Relaxed structures: MgBr2 on BiOI

In the stack, the two sheets are strained by up to about 3% to share a cell.

The stack (Bi24Br30I24Mg15O24), relaxed in r2SCAN+rVV10:
117
Lattice="11.3723 0 0 -5.6861 16.7339 0 0 0 26.8456" pbc="T T F"
I 4.263 1.396 6.988
I 9.949 1.395 6.989
I 1.42 4.183 6.989
I 7.105 4.182 6.989
I -1.424 6.97 6.988
I 4.263 6.97 6.989
I 1.42 9.759 6.988
I 7.105 9.759 6.988
I -1.423 12.549 6.986
I 4.262 12.549 6.988
I -4.267 15.34 6.987
I 1.42 15.34 6.988
Bi 1.42 1.392 8.848
Bi 7.106 1.393 8.848
Bi 4.263 4.181 8.848
Bi 9.949 4.183 8.848
Bi 1.42 6.972 8.848
Bi 7.106 6.973 8.848
Bi -1.423 9.762 8.847
Bi 4.263 9.761 8.848
Bi 1.419 12.55 8.848
Bi 7.106 12.55 8.847
Bi -1.423 15.337 8.847
Bi 4.263 15.338 8.849
O -0.001 0 10.074
O 2.842 0 10.073
O 5.682 -0.001 10.073
O 8.526 0 10.072
O -0.002 2.788 10.075
O 2.84 2.789 10.075
O 5.684 2.789 10.075
O 8.527 2.788 10.075
O -0.002 5.576 10.075
O 2.841 5.577 10.075
O 5.684 5.577 10.075
O 8.526 5.576 10.075
O -0.004 8.365 10.074
O 2.84 8.365 10.073
O 5.685 8.364 10.073
O 8.528 8.364 10.074
O -2.845 11.153 10.071
O -0.004 11.153 10.071
O 2.84 11.155 10.07
O 5.686 11.155 10.07
O -2.844 13.945 10.071
O -0.004 13.945 10.071
O 2.839 13.944 10.069
O 5.686 13.943 10.07
Bi 4.263 1.392 11.301
Bi 9.949 1.395 11.298
Bi 1.42 4.182 11.3
Bi 7.106 4.183 11.3
Bi -1.424 6.973 11.3
Bi 4.263 6.97 11.299
Bi 1.418 9.76 11.298
Bi 7.108 9.761 11.299
Bi -1.424 12.55 11.3
Bi 4.264 12.549 11.295
Bi -4.264 15.338 11.299
Bi 1.418 15.339 11.298
I 4.265 9.776 13.139
I -4.253 12.55 13.149
I 1.405 12.551 13.14
I 4.266 15.326 13.132
I 1.427 1.387 13.163
I 7.098 1.382 13.157
I 4.262 4.191 13.17
I 9.949 4.17 13.166
I 1.414 6.981 13.162
I 7.111 6.976 13.166
I -1.426 9.762 13.166
I -1.427 15.336 13.165
Br 0.306 2.405 16.839
Br 4.102 2.386 16.829
Br 7.901 2.409 16.844
Br 2.209 5.745 16.844
Br 5.992 5.749 16.841
Br -1.586 5.767 16.838
Br 0.322 9.092 16.84
Br 7.888 9.093 16.832
Br -1.577 12.441 16.816
Br -3.484 15.787 16.831
Br 0.322 15.788 16.838
Br 4.105 9.078 16.87
Br 2.224 12.435 16.864
Br 5.986 12.435 16.854
Br 4.101 15.795 16.873
Mg 2.208 3.527 18.328
Mg 5.998 3.527 18.328
Mg 9.793 3.53 18.332
Mg -1.582 10.212 18.341
Mg -3.47 13.556 18.328
Mg 0.323 13.561 18.346
Mg 0.316 0.17 18.362
Mg 4.106 0.169 18.359
Mg 7.897 0.171 18.362
Mg 0.307 6.873 18.362
Mg 4.096 6.868 18.365
Mg 7.889 6.87 18.361
Mg 2.219 10.201 18.362
Mg 6.012 10.202 18.362
Mg 4.107 13.557 18.365
Br 2.208 1.295 19.847
Br 5.997 1.295 19.848
Br 0.311 4.637 19.846
Br 4.101 4.63 19.846
Br 7.893 4.637 19.846
Br -3.471 11.331 19.845
Br 0.308 11.329 19.845
Br -1.584 14.671 19.842
Br 9.789 1.299 19.854
Br -1.589 7.99 19.853
Br 2.2 7.978 19.866
Br 5.999 7.978 19.863
Br 4.107 11.323 19.863
Br 2.203 14.674 19.862
Br 6.006 14.671 19.854
